Relaxed crystal structures

Tb2Te3 (Fddd), relaxed in r2SCAN+rVV10:
{"group": "Fddd", "origin": 2, "cell": {"a": 8.693, "b": 12.268, "c": 26.047}, "sites": [["Tb", "16g", 0.125, 0.125, 0.042], ["Tb", "16g", 0.125, 0.125, 0.3755], ["Te", "16e", 0.3776, 0.125, 0.125], ["Te", "32h", 0.1244, 0.3759, 0.2082]]}

Ga2TeSe2 (Cc), relaxed in r2SCAN+rVV10:
{"group": "Cc", "cell": {"a": 11.941, "b": 6.952, "c": 7.405, "beta": 119.95}, "sites": [["Ga", "4a", 0, 0.0702, 0], ["Ga", "4a", 0.1651, 0.4156, 0.4863], ["Se", "4a", 0.0307, 0.415, 0.1045], ["Te", "4a", 0.22, 0.0908, 0.664], ["Se", "4a", 0.3675, 0.4009, 0.1174]]}
